Relaxed structures: amorphous SiO2/HfO2 with an oxide layer of 75% Mg and 25% Te

Each slab has the added oxide between SiO2 below and HfO2 above. Learned potentials melted, quenched and relaxed it. DFT then relaxed only its middle, for up to 12 steps.

A slab (Hf24Mg6O106Si24Te2), relaxed in r2SCAN:
162
Lattice="10.5 0 0 0 10.5 0 0 0 29" pbc="T T F"
O 1.267 0.123 5.449
O 6.557 0.323 5.643
O 2.345 2.781 5.621
O 0.49 7.967 5.553
O 9.202 10.196 5.69
O 3.813 0.568 5.761
O 9.549 5.747 5.941
O 5.148 8.707 6.05
Si 0.176 9.542 6.021
Si 2.338 1.19 6.078
O 1.743 5.409 6.106
O 7.135 4.186 6.267
O 4.388 4.452 6.334
Si 0.481 6.482 6.339
Si 5.132 10.328 6.306
O 7.004 6.656 6.362
Si 2.765 4.144 6.476
Si 8.097 5.47 6.642
Si 7.849 10.387 6.574
Si 6.256 7.944 6.981
Si 5.749 4.013 7.157
O 7.51 8.94 7.245
O 0.181 9.492 7.635
O 1.971 1.234 7.662
O 5.652 2.505 7.711
O 7.8 0.941 7.836
O 5.297 0.058 7.932
O 0.517 6.892 7.913
O 2.685 3.723 8.046
O 8.501 5.274 8.218
O 5.387 7.601 8.312
Si 6.307 1.23 8.483
O 5.978 4.854 8.548
Si 0.326 8.301 8.703
Si 2.272 2.344 8.791
O 1.863 8.583 9.26
Si 7.316 5.186 9.405
O 0.954 2.628 9.685
O 3.412 1.779 9.82
Si 5.524 7.57 9.934
O 9.8 8.451 9.903
O 6.369 1.272 10.07
O 6.627 6.384 10.284
O 7.979 4.159 10.452
O 3.972 7.613 10.582
O 6.372 8.806 10.566
Si 2.561 8.5 10.703
O 3.044 9.981 11.249
Si 3.293 1.079 11.276
Si 0.858 2.899 11.276
Si 10.197 8.853 11.45
O 1.242 8.041 11.645
Si 6.32 1.209 11.684
O 9.821 2.738 11.749
O 1.461 4.335 11.683
Si 8.363 3.486 11.877
O 1.913 1.749 11.952
Si 7.152 8.832 12.012
O 0.001 10.3 11.969
O 4.705 1.33 12.103
O 8.729 8.382 12.105
O 7.154 2.462 12.232
O 6.978 10.411 12.368
O 6.327 7.871 13.01
O 3.759 3.665 13.112
O 8.431 4.555 13.071
Te 2.448 4.997 13.278
Mg 1.115 0.497 13.39
O 4.527 6.133 14.184
Si 5.355 7.503 14.246
O 2.87 0.999 14.469
O 1.404 4.129 14.522
Te 0.014 7.764 14.511
Hf 4.283 2.36 14.566
O 1.015 9.39 14.601
Si 8.062 4.324 14.663
O 4.486 8.809 14.729
O 6.488 4.483 14.939
O 8.383 2.773 15.046
O 5.995 1.591 15.216
Mg 2.837 9.725 15.244
O 9.017 5.293 15.538
O 1.106 6.769 15.633
O 6.257 7.266 15.651
O 9.172 8.233 15.684
Si 7.465 1.746 15.945
O 8.361 0.418 16.026
O 3.947 3.685 16.002
Mg 0.367 4.685 16.192
Hf 5.218 5.343 16.231
O 3.784 6.834 16.634
Hf 5.021 8.491 16.835
Mg 8.356 6.774 16.934
O 3.115 9.319 17.161
Hf 9.299 9.729 17.3
O 10.281 3.043 17.403
O 7.311 2.36 17.49
O 1.736 5.191 17.604
O 6.951 5.461 17.552
Hf 2.007 7.226 17.581
O 0.48 8.598 17.656
O 5.574 10.199 17.653
O 2.153 1.815 17.752
O 7.824 8.627 17.885
Hf 3.042 3.652 18.009
Hf 8.717 3.972 18.24
O 9.615 5.733 18.163
O 4.558 4.949 18.295
Hf 3.578 0.426 18.497
O 4.538 2.251 18.464
O 5.194 7.629 18.664
O 10.072 0.313 18.81
Hf 0.58 2.021 19.178
Hf 6.263 1.825 19.346
Hf 6.066 5.75 19.361
Hf 6.44 9.112 19.417
Mg 0.612 5.269 19.521
Mg 0.819 9.179 19.544
O 1.872 7.255 19.571
O 7.048 3.787 19.73
O 2.078 0.223 19.81
O 7.517 0.305 19.804
O 9.804 3.514 19.812
O 2.053 3.638 19.767
O 4.933 0.17 19.933
O 7.312 7.233 19.933
O 0.882 1.98 21.476
O 6.129 1.985 21.482
O 0.874 5.484 21.48
O 6.126 5.479 21.467
O 0.876 8.974 21.482
O 6.129 8.975 21.475
O 3.407 1.978 21.675
O 8.655 1.982 21.67
O 3.4 5.479 21.668
O 8.653 5.482 21.679
O 3.404 8.977 21.67
O 8.654 8.983 21.683
Hf 2.291 0.228 21.961
Hf 7.542 0.232 21.965
Hf 2.29 3.729 21.959
Hf 7.539 3.732 21.96
Hf 2.286 7.229 21.964
Hf 7.541 7.231 21.96
Hf 4.875 1.979 23.064
Hf 10.126 1.981 23.059
Hf 4.877 5.478 23.052
Hf 10.124 5.481 23.067
Hf 4.875 8.976 23.057
Hf 10.127 8.98 23.069
O 0.92 0.231 23.432
O 6.168 0.228 23.433
O 0.919 3.732 23.432
O 6.169 3.736 23.432
O 0.918 7.231 23.442
O 6.168 7.225 23.428
O 3.728 0.227 23.488
O 8.98 0.237 23.494
O 3.728 3.73 23.485
O 8.977 3.729 23.489
O 3.728 7.229 23.484
O 8.976 7.232 23.494

A slab (Hf24Mg6O106Si24Te2), relaxed in r2SCAN:
162
Lattice="10.5 0 0 0 10.5 0 0 0 29" pbc="T T F"
O 7.506 3.908 5.344
O 5.923 6.235 5.534
O 10.264 2.8 5.622
Si 8.931 3.667 6.131
Si 6.281 4.722 6.106
O 4.933 3.802 6.178
O 3.517 6.931 6.163
O 5.306 8.948 6.176
O 1.143 0.468 6.252
O 2.437 2.69 6.258
O 9.44 5.187 6.441
Si 5.055 7.336 6.4
O 4.754 1.205 6.47
Si 0.943 2.064 6.537
O 1.452 8.335 6.658
Si 3.985 2.627 6.807
O 1.377 5.684 6.983
Si 4.836 10.209 7.135
Si 2.263 7.018 7.166
Si 1.723 9.815 7.237
O 8.547 2.899 7.513
O 6.855 5.044 7.595
O 3.308 9.922 7.562
Si 10.419 5.594 7.662
O 5.298 7.05 7.987
O 0.447 2.175 8.107
O 3.798 2.827 8.411
O 10.167 6.987 8.438
O 5.816 10.239 8.44
Si 6.586 6.3 8.579
O 7.691 7.498 8.644
Si 9.658 3 8.692
O 2.628 7.058 8.747
O 1.031 9.946 8.659
O 10.247 4.505 8.844
Si 9.085 7.515 9.472
Si 3.686 2.275 9.935
Si 5.216 10.016 9.952
O 9.118 2.461 10.103
O 6.109 5.847 10.089
O 4.299 8.716 10.054
O 9.613 8.919 10.086
O 4.248 0.789 10.164
Si 3.052 7.693 10.17
Si 0.625 9.558 10.163
O 2.194 2.297 10.513
O 8.948 6.35 10.528
O 1.736 8.493 10.739
Te 7.584 1.51 10.913
O 4.597 3.196 10.892
O 0.503 0.402 11.045
O 6.42 9.989 11.035
O 3.686 6.512 11.091
Si 5.261 6.201 11.454
Si 1.281 1.673 11.702
Si 9.255 6.117 12.085
O 6.78 2.782 12.249
O 0.451 3.006 12.215
O 0.381 5.755 12.309
O 8.529 0.968 12.357
Si 5.22 3.325 12.37
O 8.518 4.73 12.393
O 5.938 7.237 12.454
O 5.254 4.936 12.555
Mg 6.835 8.892 12.645
O 8.768 7.488 12.784
O 2.006 1.082 13.013
Si 0.837 4.368 13.046
O 4.585 2.573 13.643
O 2.29 4.409 13.732
Hf 8.503 3.343 13.805
O 5.88 9.863 14.16
Mg 6.024 6.003 14.27
O 10.324 4.333 14.369
Mg 9.351 8.138 14.44
O 10.247 9.829 14.618
O 9.852 1.831 14.711
Hf 1.347 0.616 14.803
O 7.447 4.626 14.792
Mg 5.52 1.143 14.898
O 7.284 2.126 15.083
Te 8.651 0.442 15.227
Hf 3.398 3.478 15.248
O 5.146 7.506 15.347
O 7.568 8.322 15.335
O 1.993 7.148 15.421
O 2.671 9.745 15.432
Si 6.018 8.862 15.473
O 4.914 4.816 15.57
Hf 0.625 5.66 15.749
O 9.694 6.87 15.732
O 2.027 2.137 15.797
Mg 3.834 6.342 16.25
Si 2.221 8.488 16.346
O 4.814 2.274 16.379
Hf 6.701 3.732 16.578
O 2.403 4.722 16.622
O 5.884 9.82 16.796
Mg 8.103 7.225 16.905
O 9.233 0.35 16.989
O 0.901 9.034 17.096
O 7.389 5.441 17.286
O 3.206 7.81 17.485
O 10.487 5.256 17.572
O 7.48 2.309 17.882
Hf 1.403 3.799 18.348
O 5.59 4.045 18.333
O 6.572 7.608 18.3
Hf 4.756 2.229 18.413
O 9.341 7.957 18.365
O 10.419 2.64 18.59
Si 0.18 8.923 18.55
Hf 9.011 1.274 18.782
O 2.985 2.765 18.765
Hf 6.095 9.504 18.886
Hf 6.328 5.814 19.079
O 4.889 0.529 19.294
Hf 9.929 6.245 19.311
O 0.081 10.338 19.257
O 1.048 7.816 19.42
O 4.325 5.83 19.614
Hf 3.146 7.427 19.561
O 7.759 10.363 19.655
O 1.099 5.156 19.794
O 8.165 5.39 19.789
O 4.545 8.635 19.864
O 2.721 1.333 21.416
O 6.222 1.337 21.416
O 9.722 1.332 21.417
O 2.72 6.581 21.4
O 6.217 6.585 21.399
O 9.724 6.581 21.403
O 2.721 4.051 21.601
O 6.223 4.056 21.603
O 9.725 4.051 21.599
O 2.72 9.306 21.607
O 6.222 9.31 21.611
O 9.72 9.306 21.607
Hf 0.973 5.168 21.882
Hf 4.471 5.167 21.881
Hf 7.974 5.168 21.88
Hf 0.971 10.42 21.899
Hf 4.471 10.42 21.898
Hf 7.972 10.421 21.9
Hf 2.721 2.583 22.998
Hf 6.223 2.585 22.998
Hf 9.723 2.585 22.997
Hf 2.72 7.827 22.989
Hf 6.22 7.828 22.989
Hf 9.721 7.829 22.99
O 0.974 1.286 23.375
O 4.472 1.286 23.374
O 7.972 1.288 23.375
O 0.971 3.73 23.416
O 4.47 3.729 23.414
O 7.975 3.73 23.413
O 0.974 6.532 23.359
O 4.469 6.53 23.357
O 7.969 6.533 23.353
O 0.969 8.973 23.42
O 4.469 8.972 23.418
O 7.972 8.974 23.422

A slab (Hf24Mg6O106Si24Te2), relaxed in r2SCAN:
162
Lattice="10.5 0 0 0 10.5 0 0 0 29" pbc="T T F"
O 0.204 5.249 5.457
O 2.096 7.242 5.59
O 9.776 2.42 5.712
O 10 7.893 5.813
O 7.37 8.236 5.795
O 7.091 1.838 5.858
O 4.869 7.239 5.926
O 8.949 10.359 5.921
Si 0.604 6.722 6.078
Si 8.625 1.405 6.344
Si 10.411 3.842 6.294
Si 3.409 7.758 6.435
Si 8.78 8.806 6.394
O 4.255 3.054 6.462
O 3.461 9.398 6.46
Si 6.324 7.329 6.648
Si 5.748 2.313 6.745
O 7.015 5.874 6.837
O 1.421 3.504 6.877
O 9.135 4.276 7.207
O 5.224 0.851 7.266
Si 2.862 2.906 7.384
Si 3.783 0.12 7.491
O 2.651 1.291 7.453
O 6.499 3.457 7.617
Si 7.624 4.631 7.661
O 0.657 6.54 7.695
O 3.221 7.095 7.913
O 8.755 1.414 7.987
O 8.639 8.682 8.043
O 6.136 8.044 8.112
Si 1.826 6.92 8.737
O 3.176 3.6 8.842
Si 7.291 8.768 9.002
O 3.758 9.966 8.952
O 7.843 4.937 9.225
O 7.026 10.352 9.25
Si 8.106 1.06 9.401
O 1.579 8.366 9.401
O 2.067 5.78 9.847
O 7.314 2.32 10.041
Si 2.631 9.418 10.079
O 9.428 0.592 10.16
Si 2.693 4.333 10.216
Si 7.824 3.833 10.412
O 7.874 8.135 10.392
O 9.385 3.573 10.719
O 1.546 10.473 10.745
O 1.531 3.525 11.01
O 4.051 4.423 11.113
O 3.514 8.622 11.191
Si 0.014 0.242 11.276
O 6.781 4.465 11.477
Si 0.099 3.285 11.753
Si 8.731 8.163 11.831
Te 5.349 8.344 11.848
O 9.622 6.811 12.014
O 9.814 9.43 11.981
Si 5.312 4.867 12.05
O 0.086 1.663 12.156
O 5.179 6.505 12.229
O 7.514 8.197 12.909
O 3.937 0.966 13.035
O 10.163 4.281 12.956
Si 10.18 5.915 13.292
O 5.192 4.108 13.458
O 1.243 6.27 13.548
O 4.844 8.93 13.527
Mg 3.682 2.773 13.604
Si 4.889 0.076 13.951
O 2.186 3.874 13.966
O 6.4 0.534 14.067
O 9.117 6.13 14.499
Si 2.122 5.336 14.641
Te 0.916 1.093 14.843
Mg 7.584 7.532 14.816
O 9.518 0.806 14.955
Mg 7.625 1.472 15.116
O 3.673 5.714 15.068
Hf 5.238 4.604 15.531
O 4.197 10.448 15.456
O 4.234 2.615 15.607
O 7.056 3.228 15.709
Mg 8.291 4.829 15.726
O 6.655 5.999 15.704
O 1.013 10.002 15.901
O 1.292 5.696 15.992
O 1.023 2.442 16.083
O 7.869 8.954 16.174
Si 4.207 1.234 16.418
Hf 9.401 10.003 16.69
O 8.121 1.149 17.265
O 2.939 0.99 17.463
O 5.454 1.137 17.498
O 5.461 4.35 17.61
O 10.491 8.394 17.56
O 8.085 4.547 17.679
O 2.816 4.286 17.759
O 2.627 7.862 17.787
O 0.246 0.791 17.932
Hf 6.991 2.817 17.869
Hf 1.697 5.979 17.902
O 5.63 7.875 17.866
Mg 6.697 9.511 17.924
O 0.285 4.337 18.006
Mg 6.678 6.17 18.016
Hf 1.712 9.625 18.023
Hf 1.573 2.7 18.1
O 8.542 9.704 18.837
O 8.358 6.518 19.142
Hf 4.269 7.829 19.244
Hf 4.271 4.383 19.299
Hf 9.355 4.685 19.283
Hf 9.62 8.015 19.347
Hf 4.394 0.907 19.369
Hf 9.438 1.069 19.394
O 8.39 2.771 19.409
O 3.152 6.087 19.441
O 3.233 9.733 19.373
O 3.151 2.558 19.511
O 0.397 6.3 19.636
O 5.753 2.661 19.668
O 5.771 9.854 19.737
O 0.443 2.514 19.801
O 5.637 6.045 19.775
O 0.555 9.592 19.798
O 4.556 0.926 21.407
O 9.807 0.927 21.406
O 4.556 4.426 21.409
O 9.806 4.426 21.404
O 4.556 7.925 21.405
O 9.805 7.932 21.405
O 1.835 0.93 21.601
O 7.085 0.924 21.606
O 1.834 4.429 21.603
O 7.082 4.423 21.603
O 1.833 7.931 21.598
O 7.084 7.927 21.604
Hf 0.72 2.679 21.889
Hf 5.969 2.673 21.892
Hf 0.72 6.181 21.886
Hf 5.97 6.175 21.891
Hf 0.717 9.681 21.887
Hf 5.969 9.676 21.892
Hf 3.303 0.927 22.992
Hf 8.557 0.925 22.994
Hf 3.306 4.428 22.994
Hf 8.557 4.425 22.99
Hf 3.304 7.929 22.989
Hf 8.556 7.928 22.992
O 2.158 2.68 23.418
O 4.6 2.676 23.366
O 7.41 2.676 23.419
O 9.851 2.679 23.362
O 2.16 6.181 23.413
O 4.602 6.18 23.365
O 7.412 6.175 23.414
O 9.852 6.18 23.359
O 2.153 9.68 23.417
O 4.594 9.676 23.36
O 7.405 9.677 23.425
O 9.848 9.681 23.362

A slab (Hf24Mg6O106Si24Te2), relaxed in r2SCAN:
162
Lattice="10.5 0 0 0 10.5 0 0 0 29" pbc="T T F"
O 7.592 0.254 5.477
O 5.003 0.852 5.468
O 8.409 8.034 5.482
O 10.147 10.115 5.703
O 2.281 0.068 5.754
O 4.732 4.597 5.917
O 7.334 5.437 5.855
O 6.743 2.852 6.023
Si 8.635 9.6 6.005
Si 6.46 1.243 6.138
O 3.147 2.494 6.221
O 2.041 4.934 6.191
Si 3.574 0.929 6.266
O 9.927 5.965 6.288
Si 8.407 6.592 6.313
Si 6.264 4.363 6.473
Si 3.355 4.049 6.606
Si 0.918 10.482 6.652
Si 0.693 5.272 7.059
O 0.814 1.424 7.374
O 8.428 9.501 7.614
O 3.861 0.274 7.742
O 6.341 0.931 7.73
O 0.218 3.897 7.723
O 7.872 6.981 7.805
O 5.873 8.886 7.921
O 0.94 9.397 7.856
O 6.105 4.55 8.104
O 3.555 4.084 8.231
O 1.153 6.205 8.286
Si 7.405 8.448 8.31
Si 5.293 10.36 8.382
Si 0.314 2.493 8.464
O 9.287 2.164 8.858
Si 4.897 4.13 9.145
Si 0.747 9.637 9.471
O 1.335 2.457 9.67
O 5.044 2.59 9.731
Si 0.607 6.594 9.811
O 7.67 8.267 9.895
O 5.153 0.132 9.981
Mg 2.967 1.507 9.999
O 0.5 8.174 10.002
O 9.933 10.492 10.065
O 9.54 6.165 10.158
O 1.96 10.346 10.234
Si 9.074 1.392 10.257
O 7.467 1.258 10.406
O 4.884 5.1 10.367
Si 5.908 1.463 10.603
O 1.843 6.209 10.822
Si 8.356 7.128 10.918
O 7.01 6.237 11.406
Mg 0.884 0.907 11.611
O 9.727 2.052 11.568
Si 5.584 5.577 11.754
O 2.618 1.885 11.932
O 5.525 1.724 12.116
Si 2.677 6.123 12.213
O 9.008 7.822 12.151
O 4.306 6.466 12.288
O 2.547 4.557 12.56
O 5.874 4.283 12.732
Si 2.628 3.046 13.044
Mg 10.02 3.184 13.138
Si 5.488 2.8 13.347
O 2.013 7.121 13.314
O 0.411 0.257 13.57
O 10.223 5.04 13.602
Mg 9.676 8.121 13.839
O 3.979 2.874 13.932
O 1.342 2.684 13.986
O 9.071 2.064 14.419
O 2.625 9.479 14.369
O 6.395 2.167 14.477
O 8.697 9.648 14.49
Si 2.193 7.938 14.71
Te 1.841 0.71 14.776
Si 9.393 0.547 14.863
Si 9.744 5.386 15.051
O 8.876 6.852 15.185
O 8.418 4.447 15.396
O 0.72 8.002 15.409
O 3.4 7.299 15.579
O 6.081 7.693 15.774
O 0.27 0.571 15.948
Hf 7.615 2.664 15.957
Mg 7.362 9.409 16.042
O 6.041 4.294 16.129
Hf 7.139 5.979 16.109
O 8.366 0.713 16.297
O 0.133 5.44 16.386
Te 4.543 7.569 17.14
Hf 10.136 7.487 17.222
O 6.132 9.789 17.549
O 6.283 2.265 17.595
O 3.513 5.775 17.641
O 8.672 9.024 17.566
O 3.397 9.944 17.616
O 8.932 2.733 17.739
O 8.433 6.116 17.684
O 3.684 2.495 17.786
O 5.891 6.143 17.757
Hf 9.857 0.349 17.913
Hf 4.928 4.158 17.876
O 0.599 9.174 18.08
Hf 4.933 0.752 18.203
Mg 9.941 4.541 18.177
O 0.544 6.568 18.664
O 1.047 1.032 18.851
O 1.166 4.065 18.942
Hf 2.249 9.629 19.163
Hf 2.312 2.542 19.308
Hf 7.581 2.562 19.299
O 6.292 4.204 19.317
Hf 2.265 5.864 19.282
Hf 7.305 9.357 19.313
Hf 7.307 6.184 19.432
O 8.812 0.647 19.605
O 3.039 7.783 19.611
O 6.123 7.826 19.581
O 6.266 0.748 19.687
O 3.524 0.741 19.806
O 3.603 4.241 19.775
O 8.75 4.304 19.829
O 8.656 7.735 19.841
O 2.339 2.5 21.42
O 7.588 2.503 21.431
O 2.336 6.004 21.424
O 7.584 6.005 21.437
O 2.335 9.495 21.42
O 7.582 9.498 21.433
O 4.868 2.499 21.621
O 10.115 2.501 21.625
O 4.867 5.999 21.618
O 10.113 6.001 21.625
O 4.864 9.496 21.626
O 10.111 9.496 21.629
Hf 3.754 0.747 21.903
Hf 9.003 0.748 21.915
Hf 3.752 4.248 21.903
Hf 9 4.249 21.918
Hf 3.749 7.747 21.906
Hf 8.997 7.749 21.919
Hf 1.093 2.497 23.008
Hf 6.338 2.497 23.015
Hf 1.087 5.997 23.011
Hf 6.332 5.998 23.018
Hf 1.091 9.495 23.01
Hf 6.336 9.496 23.018
O 2.386 0.745 23.374
O 5.191 0.749 23.437
O 10.446 0.749 23.437
O 7.633 0.75 23.386
O 2.386 4.244 23.377
O 7.632 4.245 23.392
O 5.189 4.251 23.434
O 10.445 4.251 23.439
O 5.189 7.745 23.437
O 10.444 7.745 23.442
O 2.386 7.75 23.384
O 7.632 7.753 23.398

A slab (Hf24Mg6O106Si24Te2), relaxed in r2SCAN:
162
Lattice="10.5 0 0 0 10.5 0 0 0 29" pbc="T T F"
O 1.678 7.81 5.421
O 2.26 10.498 5.654
O 1.025 2.388 5.863
O 1.518 5.007 5.918
O 9.948 6.637 5.886
O 4.038 8.484 6.073
O 7.526 5.428 6.192
Si 1.042 6.544 6.202
Si 2.509 8.99 6.179
Si 2.102 1.363 6.529
O 3.497 2.172 6.519
O 5.747 3.474 6.593
Si 0.705 3.779 6.638
O 9.637 4.157 6.612
O 5.216 6.1 6.553
O 5.687 0.768 6.679
Si 9.001 5.64 6.74
Si 6.244 4.941 7.039
Si 4.978 2.168 7.133
Si 4.938 7.596 7.081
O 6.199 8.6 7.353
O 2.074 9.091 7.731
O 1.365 6.654 7.801
Si 6.011 10.142 7.82
O 1.629 1.094 8.077
O 0.963 3.523 8.24
O 8.922 6.267 8.232
O 4.189 7.248 8.449
O 7.383 0.137 8.488
O 9.574 1.588 8.537
O 6.573 4.87 8.646
Si 1.471 7.997 8.727
O 4.911 2.234 8.776
O 4.709 10.22 8.846
Si 0.591 2.062 8.88
O 10.448 8.305 9.154
Si 8.236 1.189 9.356
Si 9.161 7.358 9.431
O 7.406 2.534 9.535
Si 4.573 1.002 9.819
O 7.845 8.103 9.785
Si 6.912 3.991 9.953
Si 3.921 7.358 10.027
O 2.331 7.821 10.109
O 0.712 2.256 10.478
O 3.752 5.866 10.66
O 9.853 6.533 10.688
O 8.436 0.469 10.813
O 3.252 0.954 10.779
O 5.581 3.868 10.855
O 8.092 4.572 10.894
O 4.947 8.166 10.896
Mg 6.719 9.067 10.921
O 5.539 0.599 11.153
Si 9.247 5.428 11.649
Si 4.645 4.934 11.655
Si 0.373 2.891 11.928
O 0.14 4.529 11.933
Si 4.139 0.497 12.144
O 3.417 4.093 12.268
Si 8.88 0.783 12.365
O 9.438 2.31 12.42
Mg 1.751 6.462 12.352
O 5.607 5.756 12.623
O 6.992 8.338 12.661
O 10.061 10.285 12.765
O 3.949 9.622 12.905
O 1.521 2.524 12.979
O 8.606 5.943 13.016
Mg 5.044 7.752 12.969
O 0.9 8.055 13.062
O 4.018 1.697 13.225
O 7.591 0.581 13.326
Si 3.04 2.994 13.382
Mg 7.02 4.771 13.49
O 3.269 6.795 13.638
Si 0.047 9.171 13.851
Mg 2.624 8.677 13.976
O 6.628 3.039 14.053
Hf 7.654 7.624 14.263
O 9.281 8.626 14.696
O 3.081 3.651 14.811
Te 6.802 1.424 14.879
O 1.197 5.639 14.898
O 1.174 9.835 14.85
O 5.826 8.076 15.018
O 7.506 5.683 15.18
Te 10.137 4.761 15.451
Hf 3.188 6.009 15.609
O 8.419 1.768 15.729
O 5.036 5.252 15.663
O 3.144 8.3 15.836
O 0.189 3.087 16.165
Mg 2.143 2.991 16.334
Si 6.441 5.5 16.381
Hf 1.9 9.768 16.793
Hf 5.061 8.479 16.949
O 6.504 9.997 17.035
O 2.539 1.309 17.075
O 10.017 5.631 17.113
O 2.501 4.678 17.194
O 6.637 6.915 17.201
O 10.469 0.209 17.406
O 6.828 4.377 17.485
O 3.971 6.717 17.549
Hf 9.319 1.823 17.586
O 3.729 9.817 17.834
O 1.094 8.484 18.045
O 7.347 1.973 18.302
O 10.117 3.176 18.742
Hf 3.449 1.038 18.832
O 4.374 3.193 18.757
Hf 3.534 5.225 18.783
Hf 6.987 10.275 18.896
Hf 10.44 5.029 18.986
O 5.81 8.54 19.041
O 8.52 8.573 18.973
Hf 6.303 3.436 19.14
Hf 7.12 7.089 19.121
Hf 10.351 9.553 19.107
O 8.916 0.564 19.47
O 1.707 0.467 19.58
O 5.359 0.818 19.597
O 5.53 5.59 19.558
O 1.752 5.699 19.588
O 8.713 5.807 19.607
O 0.031 4.455 21.218
O 3.528 4.453 21.215
O 7.031 4.453 21.216
O 0.03 9.709 21.203
O 3.53 9.703 21.204
O 7.027 9.706 21.205
O 0.029 1.734 21.4
O 3.529 1.73 21.399
O 7.029 1.73 21.402
O 0.03 6.98 21.398
O 3.53 6.977 21.41
O 7.031 6.978 21.408
Hf 1.779 0.615 21.686
Hf 5.278 0.614 21.684
Hf 8.78 0.617 21.685
Hf 1.779 5.863 21.699
Hf 5.28 5.863 21.7
Hf 8.78 5.863 21.7
Hf 0.03 3.196 22.798
Hf 3.53 3.196 22.794
Hf 7.03 3.196 22.797
Hf 0.03 8.451 22.785
Hf 3.53 8.452 22.791
Hf 7.031 8.452 22.791
O 1.78 2.046 23.217
O 5.278 2.047 23.215
O 8.78 2.047 23.219
O 1.781 4.489 23.171
O 5.278 4.489 23.169
O 8.779 4.489 23.173
O 1.775 7.302 23.221
O 5.28 7.302 23.223
O 8.784 7.303 23.22
O 1.778 9.742 23.157
O 5.278 9.743 23.158
O 8.776 9.742 23.154

A slab (Hf24Mg6O106Si24Te2), relaxed in r2SCAN:
162
Lattice="10.5 0 0 0 10.5 0 0 0 29" pbc="T T F"
O 0.426 2.668 5.388
O 3.056 2.138 5.511
O 5.72 2.302 5.453
O 8.345 2.953 5.541
O 6.562 4.777 6.019
Si 6.883 3.196 6.149
Si 9.728 3.36 6.249
Si 4.426 1.811 6.301
Si 1.737 2.535 6.344
O 4.343 6.039 6.343
O 10.031 4.957 6.374
O 3.531 8.483 6.422
O 1.696 6.511 6.522
O 4.562 0.267 6.678
Si 3.181 6.99 6.923
O 1.871 3.975 7.113
Si 5.746 5.693 7.068
Si 0.891 5.282 7.214
O 1.403 1.349 7.42
Si 4.098 9.515 7.544
O 6.633 6.939 7.556
O 4.299 2.592 7.724
O 6.863 2.815 7.743
O 9.836 2.84 7.803
O 9.449 0.381 8.278
Si 0.095 1.511 8.376
O 5.412 4.876 8.429
O 5.341 8.984 8.434
Si 5.512 3.273 8.543
O 3.284 7.019 8.558
O 7.892 8.933 8.605
O 2.936 9.624 8.696
O 0.522 5.616 8.752
Si 6.588 8.017 8.76
Si 8.503 10.211 9.387
Si 1.849 6.444 9.466
O 7.273 0.656 9.881
O 0.477 1.679 9.934
O 1.355 7.891 9.951
O 5.67 2.773 10.061
Si 2.47 9.066 10.135
O 6.505 7.326 10.188
Si 6.931 1.986 10.732
O 2.162 5.498 10.742
O 9.515 10.085 10.678
O 8.259 2.895 10.835
O 8.255 5.525 10.974
O 1.669 10.16 10.998
Si 0.295 0.523 11.065
O 3.672 8.555 11.109
Si 7.265 6.721 11.486
O 10.411 4.202 11.608
Si 8.796 4.182 11.662
Si 1.284 4.942 12.013
O 8.259 7.892 12.078
O 6.393 1.659 12.221
O 5.866 9.573 12.244
Si 4.318 9.165 12.463
O 0.374 1.06 12.577
O 6.254 6.18 12.561
O 2.209 3.77 12.691
O 3.571 0.03 12.863
Si 6.533 0.298 13.093
O 0.973 6.099 13.08
O 8.25 4.021 13.197
O 8.105 10.421 13.15
Te 3.92 3.35 13.383
Si 8.518 8.848 13.354
Hf 1.838 0.398 13.74
O 4.394 8.053 13.701
O 10.061 8.841 13.824
Mg 6.276 6.979 14.258
O 2.032 9.028 14.401
O 5.856 0.509 14.53
O 3.1 2.059 14.525
O 4.012 4.719 14.628
Hf 0.782 7.376 14.551
O 7.608 8.348 14.611
Si 7.616 3.949 14.668
O 6.184 3.14 14.875
O 7.13 5.373 15.31
O 1.173 0.795 15.624
Te 3.732 8.21 15.569
O 8.755 3.402 15.7
O 2.426 6.89 15.713
O 5.112 6.86 15.866
O 9.892 6.944 15.857
Hf 5.572 1.574 16.193
Mg 8.738 8.518 16.18
Hf 5.268 4.836 16.252
Mg 9.406 5.193 16.542
Mg 8.662 1.725 16.628
Mg 2.519 1.983 16.59
O 9.476 10.435 16.831
O 4.056 3.152 16.914
Si 0.592 0.137 16.997
O 4.066 0.501 16.988
O 6.999 0.584 17.082
O 0.605 4.636 17.349
O 1.151 9.168 17.372
O 6.383 3.205 17.56
O 1.075 1.306 18.014
O 7.945 8.463 18.002
O 4.564 5.405 18.109
O 8.098 5.403 18.116
O 4.407 8.449 18.218
O 8.644 1.828 18.649
Hf 8.02 10.389 18.763
Hf 4.315 10.343 18.86
Hf 4.429 3.472 18.974
Hf 7.901 3.608 19.091
Hf 0.922 5.234 19.082
Hf 0.983 8.464 19.238
O 3.543 1.697 19.285
O 2.266 6.892 19.291
O 10.166 6.916 19.271
Hf 8.074 7.014 19.302
Hf 4.372 6.939 19.386
O 2.66 4.244 19.736
O 9.774 9.683 19.729
O 6.214 10.199 19.683
Mg 1.601 1.641 19.834
O 9.751 4.277 19.836
O 2.564 9.764 19.79
O 6.148 4.06 19.893
O 6.249 6.833 19.919
O 0.971 3.013 21.4
O 4.473 3.013 21.396
O 7.981 3.011 21.4
O 0.971 8.265 21.389
O 4.472 8.265 21.39
O 7.976 8.26 21.392
O 0.971 0.291 21.583
O 4.475 0.291 21.586
O 7.974 0.288 21.581
O 0.969 5.539 21.591
O 4.47 5.538 21.593
O 7.973 5.537 21.592
Hf 2.719 4.424 21.882
Hf 6.221 4.426 21.884
Hf 9.721 4.42 21.887
Hf 2.721 9.677 21.87
Hf 6.223 9.674 21.873
Hf 9.722 9.671 21.869
Hf 0.971 1.756 22.979
Hf 4.474 1.76 22.978
Hf 7.974 1.753 22.979
Hf 0.97 7.012 22.975
Hf 4.469 7.013 22.976
Hf 7.972 7.01 22.978
O 2.718 8.305 23.342
O 6.218 8.306 23.348
O 9.721 8.303 23.348
O 2.721 0.61 23.398
O 6.226 0.61 23.402
O 9.72 0.605 23.399
O 9.722 3.048 23.361
O 2.723 3.051 23.353
O 6.221 3.052 23.353
O 2.719 5.863 23.406
O 6.221 5.865 23.405
O 9.719 5.861 23.409
